Relaxed structures: R-3 BaSnF6(10-10) on P4/nmm WO3(001)

1 cell of BaSnF6(10-10) on 2 of WO3(001), with [1-210] along [110]; the film is strained by +2.5% and +2.4% in the plane and −0.9% along its normal. The learned potential PET-MAD placed the film on the substrate, for up to three pairs of terminations. DFT then relaxed up to 6 Å on each side of the interface, with the rest of the substrate held and the rest of the film rigid, and the same atoms of each slab alone.

The interface (9 Ba, 54 F, 72 O, 9 Sn and 24 W atoms), relaxed in r2SCAN+rVV10:
168
Lattice="5.3025 5.3025 0 -5.3025 5.3025 0 0 0 57.6" pbc="T T F"
O 0 2.65 6.729
O 0 7.953 6.729
W 0.006 2.653 8.414
W 0.006 7.955 8.414
O -3.957 4.006 8.679
O -1.36 3.998 8.679
O 1.346 4.006 8.679
O 3.942 3.998 8.679
O -3.952 6.601 8.689
O -1.353 6.601 8.691
O 1.351 6.601 8.689
O 3.949 6.601 8.691
W -2.647 5.304 9.105
W 2.656 5.304 9.105
O -0.003 2.655 10.737
O -0.003 7.958 10.737
O -2.65 5.3 10.823
O 2.653 5.3 10.823
W 0 2.651 12.492
W 0 7.954 12.492
O -1.326 1.326 12.748
O 1.326 1.326 12.748
O -3.977 3.977 12.748
O -1.326 3.977 12.748
O 1.326 3.977 12.748
O 3.977 3.977 12.748
O -1.326 6.628 12.748
O 1.326 6.628 12.748
W -2.651 5.303 13.005
W 2.651 5.303 13.005
O 0 2.651 14.659
O 0 7.954 14.659
O -2.651 5.303 14.758
O 2.651 5.303 14.758
W 0 2.651 16.412
W 0 7.954 16.412
O -1.326 1.326 16.669
O 1.326 1.326 16.669
O -3.977 3.977 16.669
O -1.326 3.977 16.669
O 1.326 3.977 16.669
O 3.977 3.977 16.669
O -1.326 6.628 16.669
O 1.326 6.628 16.669
W -2.651 5.303 16.925
W 2.651 5.303 16.925
O 0 2.651 18.579
O 0 7.954 18.579
O -2.651 5.303 18.678
O 2.651 5.303 18.678
W 0 2.651 20.332
W 0 7.954 20.332
O -1.326 1.326 20.589
O 1.326 1.326 20.589
O -3.977 3.977 20.589
O -1.326 3.977 20.589
O 1.326 3.977 20.589
O 3.977 3.977 20.589
O -1.326 6.628 20.589
O 1.326 6.628 20.589
W -2.651 5.303 20.846
W 2.651 5.303 20.846
O 0 2.651 22.5
O 0 7.954 22.5
O -2.651 5.303 22.599
O 2.651 5.303 22.599
W 0 2.651 24.253
W 0 7.954 24.253
O -1.326 1.326 24.509
O 1.326 1.326 24.509
O -3.977 3.977 24.509
O -1.326 3.977 24.509
O 1.326 3.977 24.509
O 3.977 3.977 24.509
O -1.326 6.628 24.509
O 1.326 6.628 24.509
W -2.652 5.303 24.801
W 2.654 5.293 24.769
O 0.065 2.72 26.414
O 2.684 5.248 26.518
O -2.673 5.296 26.537
O -0.088 7.988 26.475
W 0.032 2.74 28.139
W -0.008 7.836 28.207
O 1.349 6.628 28.315
O -1.252 1.334 28.409
O 1.324 3.993 28.545
O -1.334 6.585 28.51
O 1.292 1.382 28.649
O -1.311 3.922 28.567
O -1.313 9.242 28.644
O 1.281 9.257 28.555
W 2.773 5.316 28.716
W -2.756 5.28 28.87
O 2.619 5.572 30.403
F 0.117 7.68 30.506
O -2.66 5.218 30.557
F 2.799 2.806 31.544
F -0.638 9.881 32.246
Sn -0.714 7.931 32.315
F -0.664 5.976 32.651
Ba 2.022 5.128 32.824
F 1.116 7.873 33.131
F -3.862 6.213 33.269
F -1.474 1.709 33.574
F 0.363 3.49 34.102
F -1.63 8.225 34.069
Sn 0.207 1.571 34.624
Ba -2.443 4.308 34.562
F -0.028 10.278 35.111
F 2.328 5.346 35.368
F -0.483 5.985 35.614
F -3.476 6.883 35.773
F -0.92 2.252 36.103
F 1.283 7.892 36.226
Ba -1.542 8.639 36.726
Sn 1.105 6.002 36.785
F 0.909 4.089 37.2
F -2.15 4.579 37.342
F -4.977 5.208 37.764
F 2.76 5.991 37.834
F -0.062 6.619 38.252
F -3.168 7.096 38.441
Ba -0.663 2.502 38.845
Sn -3.316 5.156 38.844
F 1.83 8.519 39.245
F -1.266 8.997 39.435
F 1.209 4.324 39.857
F -1.659 5.107 39.927
F -4.481 5.735 40.346
F 3.018 6.212 40.535
Sn 2.87 4.272 40.937
Ba 0.221 6.92 40.938
F -2.589 7.636 41.338
F -0.382 2.811 41.529
F -3.209 3.441 41.951
F -0.775 9.526 42.021
F 1.705 4.851 42.439
F -1.401 5.328 42.628
Sn -1.549 3.389 43.03
Ba -4.198 6.036 43.032
F 3.598 6.752 43.431
F 0.501 7.23 43.622
F -2.326 7.859 44.044
F 0.109 3.34 44.114
F -2.713 3.968 44.532
F -0.517 9.747 44.721
Sn -0.668 7.813 45.112
Ba 1.996 5.194 45.161
F -0.845 5.891 45.546
F -3.943 6.242 45.864
F -1.378 1.697 46.125
F 0.977 7.774 46.201
F -1.816 8.416 46.62
F 0.527 3.54 46.79
Ba -2.408 4.24 47.23
Sn 0.209 1.66 47.321
F 2.199 5.559 47.814
F -0.036 10.367 47.877
F -0.583 6.093 48.337
F -3.446 6.837 48.44
F -1.013 2.396 48.652
F 1.337 8.033 48.923
Ba -1.66 8.72 49.228
Sn 1.116 6.104 49.418
F 0.991 4.157 49.736
F 2.796 5.865 50.415
F -0.087 6.862 50.787

The strained slab of R-3 BaSnF6(10-10) alone (9 Ba, 54 F and 9 Sn atoms), relaxed in r2SCAN+rVV10:
72
Lattice="5.3025 5.3025 0 -5.3025 5.3025 0 0 0 33.6" pbc="T T F"
F 0.525 6.975 6.994
F -2.353 7.966 7.355
F -0.54 9.672 8.018
Sn -0.677 7.735 8.355
Ba 2.106 5.114 8.512
F -0.905 5.815 8.852
F -3.858 6.151 9.1
F -1.427 1.673 9.311
F 1.021 7.75 9.43
F 0.461 3.469 9.857
F -1.769 8.302 9.938
Sn 0.222 1.578 10.428
Ba -2.468 4.295 10.522
F -0.092 10.306 10.958
F 2.237 5.43 11.119
F -0.552 6.088 11.543
F -3.494 6.854 11.619
F -0.93 2.297 11.877
F 1.284 7.957 12.2
Sn 1.094 6.038 12.626
Ba -1.571 8.656 12.588
F 0.912 4.111 13.014
F -2.158 4.576 13.203
F -4.986 5.205 13.625
F 2.752 5.988 13.694
F -0.071 6.616 14.113
F -3.177 7.093 14.302
Ba -0.672 2.498 14.706
Sn -3.325 5.153 14.704
F 1.821 8.516 15.105
F -1.275 8.994 15.296
F 1.201 4.321 15.718
F -1.667 5.104 15.788
F -4.489 5.732 16.206
F 3.009 6.209 16.395
Sn 2.861 4.269 16.798
Ba 0.212 6.917 16.799
F -2.597 7.633 17.199
F -0.391 2.808 17.389
F -3.218 3.438 17.811
F -0.783 9.523 17.881
F 1.697 4.848 18.3
F -1.409 5.325 18.489
Sn -1.557 3.386 18.891
Ba -4.207 6.033 18.892
F 3.589 6.749 19.292
F 0.493 7.227 19.483
F -2.334 7.856 19.905
F 0.1 3.337 19.974
F -2.722 3.965 20.393
F -0.526 9.744 20.582
Ba 1.988 5.191 21.021
Sn -0.676 7.81 20.973
F -0.853 5.888 21.407
F -3.951 6.239 21.725
F -1.387 1.694 21.985
F 0.968 7.771 22.062
F -1.824 8.413 22.481
F 0.518 3.537 22.651
Ba -2.417 4.237 23.09
Sn 0.2 1.657 23.182
F 2.19 5.556 23.675
F -0.045 10.364 23.738
F -0.592 6.09 24.198
F -3.455 6.834 24.301
F -1.022 2.393 24.513
F 1.328 8.03 24.783
Ba -1.669 8.717 25.089
Sn 1.108 6.101 25.279
F 0.982 4.154 25.597
F 2.787 5.862 26.275
F -0.096 6.859 26.647
